Relaxed structures from a DFT study of CH3C(C)OH adsorbed on Ru(0001)

They can include metastable forms and reference structures, such as a clean host or a free molecule. Learned potentials proposed many of the starting structures, and made any amorphous part.

A slab (C3H4ORu64), relaxed in rev-vdW-DF2 with the first 32 atoms held:
72
Lattice="10.8425 0 0 -5.4212 9.3898 0 0 0 25" pbc="T T F"
Ru 0 1.565 6
Ru 2.711 1.565 6
Ru 5.421 1.565 6
Ru 8.132 1.565 6
Ru -1.355 3.912 6
Ru 1.355 3.912 6
Ru 4.066 3.912 6
Ru 6.777 3.912 6
Ru -2.711 6.26 6
Ru 0 6.26 6
Ru 2.711 6.26 6
Ru 5.421 6.26 6
Ru -4.066 8.607 6
Ru -1.355 8.607 6
Ru 1.355 8.607 6
Ru 4.066 8.607 6
Ru 1.355 0.783 8.138
Ru 4.066 0.783 8.138
Ru 6.777 0.783 8.138
Ru 9.487 0.783 8.138
Ru 0 3.13 8.138
Ru 2.711 3.13 8.138
Ru 5.421 3.13 8.138
Ru 8.132 3.13 8.138
Ru -1.355 5.477 8.138
Ru 1.355 5.477 8.138
Ru 4.066 5.477 8.138
Ru 6.777 5.477 8.138
Ru -2.711 7.825 8.138
Ru 0 7.825 8.138
Ru 2.711 7.825 8.138
Ru 5.421 7.825 8.138
Ru 0.006 1.558 10.241
Ru 2.709 1.562 10.273
Ru 5.43 1.563 10.27
Ru 8.147 1.555 10.275
Ru -1.342 3.91 10.277
Ru 1.357 3.913 10.27
Ru 4.08 3.911 10.266
Ru 6.775 3.913 10.268
Ru 5.428 6.246 10.269
Ru -2.703 6.253 10.271
Ru 0.005 6.257 10.269
Ru 2.716 6.256 10.271
Ru -4.066 8.605 10.272
Ru -1.349 8.605 10.268
Ru 1.362 8.605 10.268
Ru 4.074 8.608 10.271
Ru 4.043 0.786 12.338
Ru 6.799 0.782 12.336
Ru 5.423 3.116 12.333
Ru 8.106 3.148 12.326
Ru 2.751 3.151 12.327
Ru -1.351 5.473 12.335
Ru 1.355 5.472 12.333
Ru 4.06 5.476 12.33
Ru 6.79 5.482 12.333
Ru -2.718 7.835 12.335
Ru 0.003 7.826 12.33
Ru 2.723 7.836 12.335
Ru 5.425 7.777 12.328
Ru 1.428 0.748 12.397
Ru 9.416 0.748 12.412
Ru 0.002 3.193 12.383
C 0 1.522 13.622
H 1.972 1.939 14.881
C 0.087 2.16 14.867
H 8.839 2.535 15.155
O 1.27 2.285 15.492
C -1.062 2.583 15.716
H -0.904 3.602 16.096
H 9.714 1.908 16.587

A slab (C3H4ORu64), relaxed in rev-vdW-DF2 with the first 32 atoms held:
72
Lattice="10.8425 0 0 -5.4212 9.3898 0 0 0 25" pbc="T T F"
Ru 0 1.565 6
Ru 2.711 1.565 6
Ru 5.421 1.565 6
Ru 8.132 1.565 6
Ru -1.355 3.912 6
Ru 1.355 3.912 6
Ru 4.066 3.912 6
Ru 6.777 3.912 6
Ru -2.711 6.26 6
Ru 0 6.26 6
Ru 2.711 6.26 6
Ru 5.421 6.26 6
Ru -4.066 8.607 6
Ru -1.355 8.607 6
Ru 1.355 8.607 6
Ru 4.066 8.607 6
Ru 1.355 0.783 8.138
Ru 4.066 0.783 8.138
Ru 6.777 0.783 8.138
Ru 9.487 0.783 8.138
Ru 0 3.13 8.138
Ru 2.711 3.13 8.138
Ru 5.421 3.13 8.138
Ru 8.132 3.13 8.138
Ru -1.355 5.477 8.138
Ru 1.355 5.477 8.138
Ru 4.066 5.477 8.138
Ru 6.777 5.477 8.138
Ru -2.711 7.825 8.138
Ru 0 7.825 8.138
Ru 2.711 7.825 8.138
Ru 5.421 7.825 8.138
Ru 0.009 1.563 10.241
Ru 2.712 1.566 10.272
Ru 5.431 1.562 10.271
Ru 8.141 1.554 10.277
Ru -1.339 3.904 10.275
Ru 1.359 3.905 10.27
Ru 4.082 3.913 10.269
Ru 6.775 3.913 10.268
Ru 5.43 6.248 10.266
Ru -2.705 6.253 10.27
Ru 0.005 6.255 10.268
Ru 2.717 6.257 10.271
Ru -4.064 8.611 10.273
Ru -1.35 8.603 10.268
Ru 1.36 8.604 10.269
Ru 4.066 8.606 10.27
Ru 4.054 0.784 12.335
Ru 6.783 0.781 12.335
Ru 5.424 3.116 12.333
Ru 8.104 3.143 12.326
Ru 2.754 3.151 12.328
Ru -1.344 5.459 12.337
Ru 1.352 5.462 12.335
Ru 4.064 5.484 12.33
Ru 6.79 5.484 12.333
Ru -2.725 7.843 12.338
Ru 0.001 7.822 12.33
Ru 2.715 7.828 12.333
Ru 5.424 7.78 12.327
Ru 1.421 0.737 12.397
Ru 9.433 0.749 12.383
Ru -0.005 3.209 12.411
C 0.037 1.587 13.622
C -0.471 1.195 14.867
H -4.764 9.06 14.882
H 9.01 2.825 15.156
O 0.009 0.107 15.493
C 9.431 1.982 15.716
H 8.621 1.339 16.089
H -0.862 2.368 16.591

A slab (C3H4ORu64), relaxed in rev-vdW-DF2 with the first 32 atoms held:
72
Lattice="10.8425 0 0 -5.4212 9.3898 0 0 0 25" pbc="T T F"
Ru 0 1.565 6
Ru 2.711 1.565 6
Ru 5.421 1.565 6
Ru 8.132 1.565 6
Ru -1.355 3.912 6
Ru 1.355 3.912 6
Ru 4.066 3.912 6
Ru 6.777 3.912 6
Ru -2.711 6.26 6
Ru 0 6.26 6
Ru 2.711 6.26 6
Ru 5.421 6.26 6
Ru -4.066 8.607 6
Ru -1.355 8.607 6
Ru 1.355 8.607 6
Ru 4.066 8.607 6
Ru 1.355 0.783 8.138
Ru 4.066 0.783 8.138
Ru 6.777 0.783 8.138
Ru 9.487 0.783 8.138
Ru 0 3.13 8.138
Ru 2.711 3.13 8.138
Ru 5.421 3.13 8.138
Ru 8.132 3.13 8.138
Ru -1.355 5.477 8.138
Ru 1.355 5.477 8.138
Ru 4.066 5.477 8.138
Ru 6.777 5.477 8.138
Ru -2.711 7.825 8.138
Ru 0 7.825 8.138
Ru 2.711 7.825 8.138
Ru 5.421 7.825 8.138
Ru 0.003 1.555 10.233
Ru 2.717 1.565 10.277
Ru 5.433 1.563 10.271
Ru 8.154 1.553 10.278
Ru -1.359 3.913 10.257
Ru 1.361 3.919 10.265
Ru 4.074 3.906 10.288
Ru 6.769 3.911 10.272
Ru 5.424 6.241 10.274
Ru -2.699 6.252 10.267
Ru 0.006 6.256 10.269
Ru 2.721 6.257 10.273
Ru -4.069 8.592 10.264
Ru -1.351 8.608 10.269
Ru 1.366 8.607 10.27
Ru 4.072 8.618 10.28
Ru 4.064 0.768 12.333
Ru 6.814 0.784 12.342
Ru 5.435 3.113 12.336
Ru 8.1 3.148 12.326
Ru 0.015 3.194 12.343
Ru -1.357 5.479 12.329
Ru 1.362 5.518 12.327
Ru 4.069 5.481 12.334
Ru 6.792 5.477 12.331
Ru -2.713 7.818 12.334
Ru 0.004 7.832 12.329
Ru 2.725 7.84 12.342
Ru 5.419 7.77 12.329
Ru 1.448 0.706 12.36
Ru 9.456 0.771 12.449
Ru 2.703 3.144 12.383
C 0.106 1.528 13.6
C 0.46 2.655 14.4
O 1.908 2.868 14.576
H 2.317 1.997 14.784
H -1.383 3.085 15.394
C -0.305 3.21 15.561
H -0.087 4.279 15.698
H -0.027 2.679 16.489

A slab (C3H4ORu64), relaxed in rev-vdW-DF2 with the first 32 atoms held:
72
Lattice="10.8425 0 0 -5.4212 9.3898 0 0 0 25" pbc="T T F"
Ru 0 1.565 6
Ru 2.711 1.565 6
Ru 5.421 1.565 6
Ru 8.132 1.565 6
Ru -1.355 3.912 6
Ru 1.355 3.912 6
Ru 4.066 3.912 6
Ru 6.777 3.912 6
Ru -2.711 6.26 6
Ru 0 6.26 6
Ru 2.711 6.26 6
Ru 5.421 6.26 6
Ru -4.066 8.607 6
Ru -1.355 8.607 6
Ru 1.355 8.607 6
Ru 4.066 8.607 6
Ru 1.355 0.783 8.138
Ru 4.066 0.783 8.138
Ru 6.777 0.783 8.138
Ru 9.487 0.783 8.138
Ru 0 3.13 8.138
Ru 2.711 3.13 8.138
Ru 5.421 3.13 8.138
Ru 8.132 3.13 8.138
Ru -1.355 5.477 8.138
Ru 1.355 5.477 8.138
Ru 4.066 5.477 8.138
Ru 6.777 5.477 8.138
Ru -2.711 7.825 8.138
Ru 0 7.825 8.138
Ru 2.711 7.825 8.138
Ru 5.421 7.825 8.138
Ru 0.01 6.256 10.242
Ru 0.008 1.554 10.269
Ru 2.716 1.559 10.27
Ru 5.427 1.56 10.268
Ru 8.14 1.562 10.271
Ru -1.354 3.912 10.274
Ru 1.36 3.915 10.276
Ru 4.071 3.909 10.269
Ru 6.782 3.908 10.269
Ru -2.704 6.25 10.272
Ru 2.712 6.259 10.274
Ru 5.431 6.256 10.271
Ru -4.068 8.61 10.265
Ru -1.34 8.597 10.272
Ru 1.361 8.6 10.267
Ru 4.082 8.608 10.269
Ru 1.369 0.788 12.333
Ru 4.077 0.754 12.339
Ru 6.774 0.769 12.336
Ru 9.485 0.786 12.331
Ru 0.001 3.088 12.329
Ru 2.704 3.143 12.335
Ru 5.423 3.126 12.33
Ru 8.136 3.13 12.335
Ru 4.052 5.479 12.335
Ru 6.786 5.475 12.334
Ru -2.74 7.841 12.325
Ru 2.753 7.849 12.328
Ru 5.427 7.81 12.332
Ru -1.408 5.443 12.383
Ru 1.42 5.428 12.405
Ru -0.002 7.902 12.402
C 0.042 6.274 13.623
C -0.538 6.043 14.877
H -1.298 7.782 14.882
H 0.188 4.048 15.175
O -1.237 7.006 15.499
C -0.317 4.844 15.735
H -1.274 4.476 16.131
H 0.311 5.132 16.595
